Relaxed structures from a DFT study of atomic Cl adsorbed on Si-terminated CoSi2(111) precovered with 2.0 Co(Cp) per nm²

They can include metastable forms and reference structures, such as a clean host or a free molecule. Learned potentials proposed many of the starting structures, and made any amorphous part.

A slab (C15ClCo51H15Si96), relaxed in rev-vdW-DF2 with the first 72 atoms held:
178
Lattice="13.1029 0 0 -6.5515 11.3475 0 0 0 27.5" pbc="T T F"
Si 4.368 0 6
Si 10.919 0 6
Si 1.092 1.891 6
Si 7.643 1.891 6
Si -2.184 3.783 6
Si 4.368 3.783 6
Si 1.092 5.674 6
Si 7.643 5.674 6
Si -2.184 7.565 6
Si 4.368 7.565 6
Si -5.46 9.456 6
Si 1.092 9.456 6
Co 2.184 0 6.772
Co 8.735 0 6.772
Co -1.092 1.891 6.772
Co 5.46 1.891 6.772
Co 2.184 3.783 6.772
Co 8.735 3.783 6.772
Co -1.092 5.674 6.772
Co 5.459 5.674 6.772
Co -4.368 7.565 6.772
Co 2.184 7.565 6.772
Co -1.092 9.456 6.772
Co 5.459 9.456 6.772
Si 0 0 7.544
Si 6.551 0 7.544
Si 3.276 1.891 7.544
Si 9.827 1.891 7.544
Si 0 3.783 7.544
Si 6.551 3.783 7.544
Si -3.276 5.674 7.544
Si 3.276 5.674 7.544
Si 0 7.565 7.544
Si 6.551 7.565 7.544
Si -3.276 9.456 7.544
Si 3.276 9.456 7.544
Si 2.184 0 9.088
Si 8.735 0 9.088
Si -1.092 1.891 9.088
Si 5.46 1.891 9.088
Si 2.184 3.783 9.088
Si 8.735 3.783 9.088
Si -1.092 5.674 9.088
Si 5.459 5.674 9.088
Si -4.368 7.565 9.088
Si 2.184 7.565 9.088
Si -1.092 9.456 9.088
Si 5.459 9.456 9.088
Co 0 0 9.861
Co 6.551 0 9.861
Co 3.276 1.891 9.861
Co 9.827 1.891 9.861
Co 0 3.783 9.861
Co 6.551 3.783 9.861
Co -3.276 5.674 9.861
Co 3.276 5.674 9.861
Co 0 7.565 9.861
Co 6.551 7.565 9.861
Co -3.276 9.456 9.861
Co 3.276 9.456 9.861
Si 4.368 0 10.633
Si 10.919 0 10.633
Si 1.092 1.891 10.633
Si 7.643 1.891 10.633
Si -2.184 3.783 10.633
Si 4.368 3.783 10.633
Si 1.092 5.674 10.633
Si 7.643 5.674 10.633
Si -2.184 7.565 10.633
Si 4.368 7.565 10.633
Si -5.46 9.456 10.633
Si 1.092 9.456 10.633
Si -0.004 0.009 12.182
Si 3.275 1.89 12.178
Si 9.838 1.892 12.182
Si -0.011 3.762 12.185
Si 6.542 3.802 12.183
Si -3.276 5.673 12.178
Si 3.286 5.673 12.181
Si -0.005 7.574 12.181
Si 6.546 7.555 12.184
Si -3.253 9.457 12.183
Si 3.274 9.453 12.175
Si -0.006 11.338 12.184
Co 7.638 1.901 12.895
Co 1.087 5.664 12.894
Co -5.448 9.456 12.895
Co 4.37 0.002 12.962
Co 10.919 -0.001 12.959
Co 1.092 1.889 12.961
Co 4.366 3.783 12.961
Co 10.917 3.781 12.961
Co 7.644 5.677 12.962
Co -2.182 7.564 12.961
Co 4.368 7.564 12.96
Co 1.091 9.456 12.96
Si 8.735 0.001 13.686
Si 5.459 1.895 13.708
Si 2.183 3.78 13.707
Si 8.733 3.784 13.707
Si -1.093 5.671 13.707
Si -4.364 7.566 13.708
Si 2.183 7.563 13.688
Si 5.461 9.456 13.686
Si -4.365 11.346 13.707
Si 12.009 1.888 13.759
Si 5.458 5.677 13.76
Si -1.087 9.457 13.76
Si 7.639 1.893 15.141
Si 1.088 5.666 15.14
Si -5.455 9.453 15.141
Si 4.368 0.001 15.264
Si 1.094 1.882 15.263
Si 4.361 3.778 15.263
Si 10.911 3.78 15.263
Si 7.645 5.674 15.264
Si -2.183 7.556 15.263
Si 4.358 7.575 15.275
Si 1.107 9.452 15.275
Si 4.358 11.329 15.273
Co 8.705 0.044 15.981
Co 5.505 1.891 16.037
Co 8.706 3.739 16.034
Co 2.156 3.817 16.035
Co -1.047 5.666 16.035
Co 2.153 7.511 15.981
Co -4.389 7.603 16.037
Co 5.514 9.452 15.981
Co -4.389 11.3 16.033
Co 12.006 1.882 16.108
Co 5.455 5.674 16.109
Co -1.088 9.452 16.11
Si 13.086 0.01 16.662
Si 3.276 1.889 16.663
Si 9.845 1.881 16.662
Si -0.019 3.748 16.665
Si 6.531 3.811 16.671
Si 3.294 5.677 16.663
Si 9.827 5.672 16.662
Si 6.535 7.548 16.66
Si -0.005 7.581 16.665
Si -3.241 9.453 16.671
Si 3.275 9.454 16.745
Si -0.005 11.324 16.66
Co 7.626 1.917 17.763
Co 1.074 5.638 17.762
Co -5.427 9.453 17.763
Cl 3.279 9.45 18.954
H 1.841 0.298 19.437
H 5.378 1.405 19.442
H 9.127 3.67 19.434
H 2.594 3.898 19.435
H -1.18 6.123 19.441
H 8.408 7.265 19.44
C 7.519 0.715 19.467
H 9.739 1.019 19.485
C 8.742 1.453 19.465
C 6.437 1.651 19.459
C 8.417 2.847 19.455
C 6.991 2.97 19.456
H -0.102 3.638 19.475
H 6.429 3.902 19.478
C 0.45 4.575 19.454
C 1.874 4.713 19.456
C -0.119 5.888 19.459
C 2.185 6.11 19.466
H 3.176 6.556 19.486
C 0.953 6.837 19.468
H 0.863 7.92 19.488
H 5.819 8.104 19.486
C 8.067 8.297 19.458
C 6.705 8.735 19.467
C -4.197 9.457 19.456
H -3.109 9.46 19.478
C 6.7 10.165 19.466
C -5.044 10.611 19.456
H 5.81 10.789 19.485
H 0.889 10.978 19.486

A slab (C15ClCo51H15Si96), relaxed in rev-vdW-DF2 with the first 72 atoms held:
178
Lattice="13.1029 0 0 -6.5515 11.3475 0 0 0 27.5" pbc="T T F"
Si 4.368 0 6
Si 10.919 0 6
Si 1.092 1.891 6
Si 7.643 1.891 6
Si -2.184 3.783 6
Si 4.368 3.783 6
Si 1.092 5.674 6
Si 7.643 5.674 6
Si -2.184 7.565 6
Si 4.368 7.565 6
Si -5.46 9.456 6
Si 1.092 9.456 6
Co 2.184 0 6.772
Co 8.735 0 6.772
Co -1.092 1.891 6.772
Co 5.46 1.891 6.772
Co 2.184 3.783 6.772
Co 8.735 3.783 6.772
Co -1.092 5.674 6.772
Co 5.459 5.674 6.772
Co -4.368 7.565 6.772
Co 2.184 7.565 6.772
Co -1.092 9.456 6.772
Co 5.459 9.456 6.772
Si 0 0 7.544
Si 6.551 0 7.544
Si 3.276 1.891 7.544
Si 9.827 1.891 7.544
Si 0 3.783 7.544
Si 6.551 3.783 7.544
Si -3.276 5.674 7.544
Si 3.276 5.674 7.544
Si 0 7.565 7.544
Si 6.551 7.565 7.544
Si -3.276 9.456 7.544
Si 3.276 9.456 7.544
Si 2.184 0 9.088
Si 8.735 0 9.088
Si -1.092 1.891 9.088
Si 5.46 1.891 9.088
Si 2.184 3.783 9.088
Si 8.735 3.783 9.088
Si -1.092 5.674 9.088
Si 5.459 5.674 9.088
Si -4.368 7.565 9.088
Si 2.184 7.565 9.088
Si -1.092 9.456 9.088
Si 5.459 9.456 9.088
Co 0 0 9.861
Co 6.551 0 9.861
Co 3.276 1.891 9.861
Co 9.827 1.891 9.861
Co 0 3.783 9.861
Co 6.551 3.783 9.861
Co -3.276 5.674 9.861
Co 3.276 5.674 9.861
Co 0 7.565 9.861
Co 6.551 7.565 9.861
Co -3.276 9.456 9.861
Co 3.276 9.456 9.861
Si 4.368 0 10.633
Si 10.919 0 10.633
Si 1.092 1.891 10.633
Si 7.643 1.891 10.633
Si -2.184 3.783 10.633
Si 4.368 3.783 10.633
Si 1.092 5.674 10.633
Si 7.643 5.674 10.633
Si -2.184 7.565 10.633
Si 4.368 7.565 10.633
Si -5.46 9.456 10.633
Si 1.092 9.456 10.633
Si 3.278 1.901 12.179
Si 9.828 1.881 12.181
Si -0.007 3.791 12.182
Si 6.547 3.785 12.181
Si -3.274 5.672 12.185
Si 3.277 5.667 12.181
Si -0.002 7.563 12.182
Si 6.567 7.566 12.184
Si -3.275 9.457 12.185
Si 3.275 9.461 12.18
Si -0.009 11.336 12.185
Si 6.545 11.344 12.18
Co 4.36 0.009 12.949
Co 1.09 1.894 12.909
Co 7.639 1.886 12.907
Co 10.913 3.772 12.946
Co -2.186 7.564 12.948
Co 4.373 7.566 12.906
Co 4.369 3.784 12.962
Co 1.097 5.671 12.957
Co 7.644 5.673 12.955
Co -5.46 9.461 12.957
Co 1.093 9.456 12.957
Co 4.369 11.345 12.961
Si 2.181 0.005 13.708
Si -1.094 1.893 13.723
Si 5.457 1.89 13.723
Si 2.183 3.786 13.724
Si 8.732 3.777 13.701
Si -1.094 5.676 13.708
Si 5.464 5.675 13.722
Si -4.364 7.565 13.731
Si 2.183 7.565 13.696
Si -1.095 9.452 13.708
Si 5.463 9.456 13.724
Si 2.182 11.342 13.72
Si 1.086 1.894 15.154
Si 7.639 1.881 15.153
Si 10.907 3.777 15.25
Si 4.373 7.56 15.153
Si 4.368 3.779 15.259
Si 1.083 5.685 15.276
Si 7.649 5.662 15.262
Si -2.186 7.562 15.273
Si 1.083 9.435 15.277
Si -5.456 9.46 15.263
Si -2.196 11.346 15.252
Si 4.366 11.341 15.259
Co 2.148 0.055 16.029
Co 8.701 3.718 16.02
Co -1.106 5.671 16.004
Co 2.24 7.559 15.994
Co -1.107 9.45 16.004
Co 8.709 0.05 16.053
Co -1.029 1.882 16.064
Co 5.523 1.892 16.065
Co 2.159 3.721 16.054
Co 5.424 5.718 16.059
Co 8.733 7.56 16.051
Co 5.421 9.401 16.06
Si 3.332 1.881 16.643
Si 9.882 1.894 16.638
Si 3.239 5.638 16.639
Si 3.237 9.484 16.642
Si -0.024 3.821 16.664
Si 6.534 3.828 16.651
Si 9.818 5.653 16.693
Si 6.586 7.561 16.676
Si -3.286 9.47 16.694
Si -0.024 11.3 16.662
Si 6.531 11.294 16.652
Si 0.001 7.562 16.8
Co 1.097 1.899 17.77
Co 7.651 1.875 17.767
Co 4.381 7.558 17.772
Cl 0.004 7.564 18.981
H 9.399 0.341 19.426
C 8.588 1.064 19.448
C 8.729 2.489 19.449
H 9.661 3.049 19.444
H 2.833 3.445 19.429
C 0.871 0.713 19.476
H 3.113 0.739 19.45
C 7.192 0.753 19.473
C 2.177 1.292 19.454
H 11.937 1.666 19.489
C -0.085 1.778 19.487
C 6.471 1.989 19.486
H 5.389 2.094 19.489
C 2.027 2.716 19.451
C 0.629 3.018 19.474
C 7.419 3.06 19.474
H 0.19 4.014 19.51
H 7.196 4.124 19.504
H 5.071 5.364 19.456
H 2.487 6.232 19.476
C 4.741 6.4 19.47
C 3.382 6.848 19.464
H 6.679 7.544 19.513
C 5.591 7.55 19.477
C 3.39 8.277 19.465
C 4.753 8.71 19.47
H 2.501 8.903 19.479
H 5.094 9.742 19.458
H -5.896 10.995 19.506
H 0.208 11.102 19.509

A slab (C15ClCo51H15Si96), relaxed in rev-vdW-DF2 with the first 72 atoms held:
178
Lattice="13.1029 0 0 -6.5515 11.3475 0 0 0 27.5" pbc="T T F"
Si 4.368 0 6
Si 10.919 0 6
Si 1.092 1.891 6
Si 7.643 1.891 6
Si -2.184 3.783 6
Si 4.368 3.783 6
Si 1.092 5.674 6
Si 7.643 5.674 6
Si -2.184 7.565 6
Si 4.368 7.565 6
Si -5.46 9.456 6
Si 1.092 9.456 6
Co 2.184 0 6.772
Co 8.735 0 6.772
Co -1.092 1.891 6.772
Co 5.46 1.891 6.772
Co 2.184 3.783 6.772
Co 8.735 3.783 6.772
Co -1.092 5.674 6.772
Co 5.459 5.674 6.772
Co -4.368 7.565 6.772
Co 2.184 7.565 6.772
Co -1.092 9.456 6.772
Co 5.459 9.456 6.772
Si 0 0 7.544
Si 6.551 0 7.544
Si 3.276 1.891 7.544
Si 9.827 1.891 7.544
Si 0 3.783 7.544
Si 6.551 3.783 7.544
Si -3.276 5.674 7.544
Si 3.276 5.674 7.544
Si 0 7.565 7.544
Si 6.551 7.565 7.544
Si -3.276 9.456 7.544
Si 3.276 9.456 7.544
Si 2.184 0 9.088
Si 8.735 0 9.088
Si -1.092 1.891 9.088
Si 5.46 1.891 9.088
Si 2.184 3.783 9.088
Si 8.735 3.783 9.088
Si -1.092 5.674 9.088
Si 5.459 5.674 9.088
Si -4.368 7.565 9.088
Si 2.184 7.565 9.088
Si -1.092 9.456 9.088
Si 5.459 9.456 9.088
Co 0 0 9.861
Co 6.551 0 9.861
Co 3.276 1.891 9.861
Co 9.827 1.891 9.861
Co 0 3.783 9.861
Co 6.551 3.783 9.861
Co -3.276 5.674 9.861
Co 3.276 5.674 9.861
Co 0 7.565 9.861
Co 6.551 7.565 9.861
Co -3.276 9.456 9.861
Co 3.276 9.456 9.861
Si 4.368 0 10.633
Si 10.919 0 10.633
Si 1.092 1.891 10.633
Si 7.643 1.891 10.633
Si -2.184 3.783 10.633
Si 4.368 3.783 10.633
Si 1.092 5.674 10.633
Si 7.643 5.674 10.633
Si -2.184 7.565 10.633
Si 4.368 7.565 10.633
Si -5.46 9.456 10.633
Si 1.092 9.456 10.633
Si 6.556 0.014 12.175
Si 3.277 1.887 12.18
Si 9.821 1.889 12.176
Si 0.005 3.786 12.175
Si 6.566 3.792 12.181
Si -3.283 5.687 12.182
Si 3.263 5.677 12.177
Si -0.014 7.556 12.181
Si 6.554 7.565 12.185
Si -3.274 9.453 12.184
Si 3.28 9.455 12.178
Si -6.548 11.343 12.182
Co 4.377 0.003 12.947
Co 10.915 0.001 12.946
Co 1.095 1.894 12.946
Co -2.184 3.784 12.902
Co 4.373 3.788 12.905
Co 4.362 7.56 12.944
Co 1.084 9.456 12.904
Co 7.649 1.901 12.965
Co 1.08 5.674 12.964
Co 7.649 5.683 12.983
Co -2.191 7.564 12.985
Co -5.456 9.452 12.96
Si 2.189 0 13.715
Si -1.089 1.889 13.688
Si 5.464 1.899 13.71
Si 2.187 3.783 13.711
Si 8.742 3.792 13.734
Si -1.101 5.672 13.736
Si 5.459 5.675 13.707
Si 2.176 7.566 13.705
Si -1.091 9.458 13.711
Si 5.459 9.453 13.715
Si 2.183 11.346 13.713
Si -4.372 7.575 13.766
Si 4.368 3.779 15.145
Si 10.928 3.756 15.14
Si 1.088 9.451 15.144
Si 4.384 0.015 15.234
Si 1.088 1.893 15.24
Si 4.341 7.554 15.232
Si 4.361 11.346 15.24
Si 7.646 1.89 15.261
Si 1.082 5.662 15.26
Si 7.653 5.673 15.288
Si -2.194 7.55 15.289
Si 7.635 9.463 15.264
Co 2.18 0.006 16.04
Co 11.987 1.921 16.005
Co 2.252 3.785 16.047
Co 5.431 5.613 16.039
Co 2.137 7.608 16.042
Co -1.032 9.446 16.045
Co 5.449 9.457 16.04
Co 2.137 11.286 16.048
Co 5.436 1.95 16.052
Co 8.813 3.776 16.088
Co -1.132 5.594 16.09
Co 8.711 7.601 16.103
Si 9.809 1.819 16.635
Si 0.064 3.754 16.642
Si 3.249 5.723 16.642
Si 6.451 7.559 16.631
Si 3.303 9.448 16.648
Si -3.224 9.54 16.635
Si 6.515 0.043 16.652
Si 13.093 0.01 16.665
Si 3.26 1.859 16.652
Si 6.612 3.781 16.661
Si 9.842 5.641 16.719
Si -0.034 7.504 16.655
Co 10.991 3.634 17.797
Co 4.386 3.789 17.768
Co 1.078 9.427 17.767
Cl -4.007 6.967 18.437
H 12.122 1.474 19.292
C 11.619 2.432 19.395
H 5.41 5.855 19.445
H 2.965 8.081 19.447
H 6.905 0.248 19.517
H 4.758 1.52 19.467
H 9.443 1.861 19.463
C 4.585 2.593 19.471
C 10.204 2.638 19.462
H 2.346 2.715 19.475
C 3.304 3.228 19.47
H 6.662 3.457 19.501
C 5.586 3.615 19.47
C -0.852 3.713 19.465
H 0.22 3.896 19.473
C 3.512 4.642 19.467
C 4.923 4.883 19.464
H 2.734 5.402 19.488
H 0.393 7.213 19.476
C 0.719 8.251 19.457
C 2.075 8.706 19.458
H -1.222 9.387 19.456
C -0.135 9.4 19.471
C 2.061 10.135 19.472
C 0.697 10.564 19.481
H 2.94 10.775 19.477
C 9.964 4.042 19.565
H 8.994 4.527 19.626
C -1.874 4.708 19.565
H -1.725 5.782 19.624

A slab (C15ClCo51H15Si96), relaxed in rev-vdW-DF2 with the first 72 atoms held:
178
Lattice="13.1029 0 0 -6.5515 11.3475 0 0 0 27.5" pbc="T T F"
Si 4.368 0 6
Si 10.919 0 6
Si 1.092 1.891 6
Si 7.643 1.891 6
Si -2.184 3.783 6
Si 4.368 3.783 6
Si 1.092 5.674 6
Si 7.643 5.674 6
Si -2.184 7.565 6
Si 4.368 7.565 6
Si -5.46 9.456 6
Si 1.092 9.456 6
Co 2.184 0 6.772
Co 8.735 0 6.772
Co -1.092 1.891 6.772
Co 5.46 1.891 6.772
Co 2.184 3.783 6.772
Co 8.735 3.783 6.772
Co -1.092 5.674 6.772
Co 5.459 5.674 6.772
Co -4.368 7.565 6.772
Co 2.184 7.565 6.772
Co -1.092 9.456 6.772
Co 5.459 9.456 6.772
Si 0 0 7.544
Si 6.551 0 7.544
Si 3.276 1.891 7.544
Si 9.827 1.891 7.544
Si 0 3.783 7.544
Si 6.551 3.783 7.544
Si -3.276 5.674 7.544
Si 3.276 5.674 7.544
Si 0 7.565 7.544
Si 6.551 7.565 7.544
Si -3.276 9.456 7.544
Si 3.276 9.456 7.544
Si 2.184 0 9.088
Si 8.735 0 9.088
Si -1.092 1.891 9.088
Si 5.46 1.891 9.088
Si 2.184 3.783 9.088
Si 8.735 3.783 9.088
Si -1.092 5.674 9.088
Si 5.459 5.674 9.088
Si -4.368 7.565 9.088
Si 2.184 7.565 9.088
Si -1.092 9.456 9.088
Si 5.459 9.456 9.088
Co 0 0 9.861
Co 6.551 0 9.861
Co 3.276 1.891 9.861
Co 9.827 1.891 9.861
Co 0 3.783 9.861
Co 6.551 3.783 9.861
Co -3.276 5.674 9.861
Co 3.276 5.674 9.861
Co 0 7.565 9.861
Co 6.551 7.565 9.861
Co -3.276 9.456 9.861
Co 3.276 9.456 9.861
Si 4.368 0 10.633
Si 10.919 0 10.633
Si 1.092 1.891 10.633
Si 7.643 1.891 10.633
Si -2.184 3.783 10.633
Si 4.368 3.783 10.633
Si 1.092 5.674 10.633
Si 7.643 5.674 10.633
Si -2.184 7.565 10.633
Si 4.368 7.565 10.633
Si -5.46 9.456 10.633
Si 1.092 9.456 10.633
Si 0.014 0.002 12.181
Si 6.537 0.001 12.187
Si 3.277 1.888 12.183
Si 9.819 1.897 12.176
Si 0 3.765 12.182
Si 6.547 3.773 12.18
Si -3.272 5.668 12.174
Si 3.287 5.68 12.175
Si 0.002 7.575 12.177
Si 6.554 7.582 12.181
Si 3.275 9.449 12.176
Si -3.274 9.461 12.182
Co 10.918 0 12.902
Co 4.37 3.786 12.948
Co 1.096 5.672 12.9
Co 7.642 5.673 12.901
Co -2.179 7.558 12.935
Co 1.095 9.458 12.95
Co 4.352 0.001 12.978
Co 1.102 1.88 12.986
Co 7.637 1.89 12.96
Co 10.917 3.78 12.954
Co 4.371 7.569 12.961
Co -5.451 9.473 12.983
Si 8.731 0 13.701
Si 5.451 1.888 13.736
Si 12.009 1.889 13.707
Si 2.19 3.789 13.698
Si 8.73 3.782 13.718
Si -1.085 5.666 13.703
Si 5.465 5.677 13.711
Si -4.363 7.565 13.685
Si 2.183 7.569 13.716
Si -1.095 9.459 13.718
Si 5.464 9.462 13.718
Si 2.189 0.002 13.791
Si 1.088 5.684 15.138
Si 7.646 5.67 15.143
Si 4.348 11.341 15.139
Si 4.37 3.795 15.241
Si 10.903 3.788 15.246
Si -2.157 7.52 15.215
Si 1.097 1.895 15.286
Si 7.634 1.884 15.26
Si 4.363 7.556 15.253
Si 1.09 9.449 15.251
Si -5.439 9.452 15.285
Si -2.198 11.334 15.29
Co 11.948 1.854 16.035
Co 2.15 3.849 16.021
Co -1.022 5.656 16.049
Co 8.726 7.51 15.994
Co -1.098 9.446 16.033
Co 2.236 11.339 16.03
Co 5.446 1.878 16.068
Co 8.696 3.843 16.064
Co 5.53 5.674 16.053
Co 2.154 7.497 16.06
Co 5.418 9.492 16.055
Co 2.166 0.02 16.184
Si 13.052 0.014 16.592
Si 9.774 1.937 16.637
Si -0.027 3.728 16.628
Si -3.218 5.681 16.637
Si 3.343 5.667 16.64
Si 6.541 7.605 16.623
Si 3.233 9.406 16.647
Si 3.287 1.991 16.672
Si 6.527 3.746 16.679
Si -0.024 7.594 16.674
Si -3.233 9.339 16.681
Si 0.015 11.334 16.686
Co 10.911 0.008 17.768
Co 1.091 5.638 17.763
Co 7.646 5.71 17.768
Cl -3.955 10.524 18.472
H 11.406 2.27 19.434
H 0.839 3.313 19.434
C 0.967 4.393 19.438
H 3.2 4.612 19.427
C 2.219 5.082 19.438
C 8.805 6.172 19.444
H -3.278 6.552 19.445
C 7.623 6.977 19.427
H 7.604 8.065 19.404
C 12.115 0.137 19.469
H 0.095 0.232 19.503
C 9.853 0.643 19.453
H 8.912 1.19 19.451
C 11.167 1.209 19.454
H 9.071 3.939 19.495
C 6.976 4.752 19.504
C 8.406 4.799 19.49
H -1.144 5.169 19.468
C -0.076 5.373 19.472
C 6.494 6.097 19.464
H 5.448 6.397 19.45
C 1.948 6.487 19.471
C 0.529 6.669 19.495
H 2.692 7.28 19.465
H 0.005 7.621 19.549
H 5.264 9.258 19.474
H 2.612 9.856 19.49
C 4.831 10.255 19.478
C 3.435 10.567 19.468
H 6.366 3.852 19.561
